Relaxed crystal structures

RbLi2FeO3 (Cmcm), relaxed in r2SCAN+U:
{"group": "Cmcm", "cell": {"a": 8.752, "b": 6.684, "c": 6.053}, "sites": [["Rb", "4c", 0, 0.3316, 0.25], ["Li", "8e", 0.2295, 0, 0], ["Fe", "4c", 0, 0.8232, 0.25], ["O", "4a", 0, 0, 0], ["O", "8g", 0.1795, 0.6739, 0.25]]}

CsNa2FeO3 (Cmcm), relaxed in r2SCAN+U:
{"group": "Cmcm", "cell": {"a": 10.09, "b": 6.96, "c": 6.333}, "sites": [["Cs", "4c", 0, 0.3461, 0.25], ["Na", "8e", 0.231, 0, 0], ["Fe", "4c", 0, 0.8431, 0.25], ["O", "4a", 0, 0, 0], ["O", "8g", 0.1616, 0.7128, 0.25]]}

RbNa2FeO3 (Pnma), relaxed in r2SCAN+U:
{"group": "Pnma", "cell": {"a": 6.727, "b": 6.257, "c": 10.118}, "sites": [["Rb", "4c", 0.1574, 0.25, 0.4829], ["Na", "8d", 0.0066, 0.0051, 0.769], ["Fe", "4c", 0.1633, 0.25, 0.0049], ["O", "4a", 0, 0, 0], ["O", "4c", 0.289, 0.25, 0.1686], ["O", "4c", 0.3111, 0.25, 0.8492]]}

K3FeO3 (C2/m), relaxed in r2SCAN+U:
{"group": "C2/m", "cell": {"a": 7.137, "b": 11.074, "c": 6.473, "beta": 102.06}, "sites": [["K", "4g", 0, 0.2606, 0], ["K", "4h", 0, 0.1885, 0.5], ["K", "4i", 0.6264, 0, 0.3544], ["Fe", "4i", 0.1702, 0, 0.1436], ["O", "8j", 0.2943, 0.1376, 0.2656], ["O", "4i", 0.0979, 0, 0.8353]]}

K3FeO3 (C2/m), relaxed in r2SCANh:
{"group": "C2/m", "cell": {"a": 7.117, "b": 11.038, "c": 6.455, "beta": 102.29}, "sites": [["K", "4g", 0, 0.261, 0], ["K", "4h", 0, 0.1881, 0.5], ["K", "4i", 0.6262, 0, 0.3544], ["Fe", "4i", 0.1693, 0, 0.1433], ["O", "8j", 0.2933, 0.1371, 0.2653], ["O", "4i", 0.098, 0, 0.8355]]}
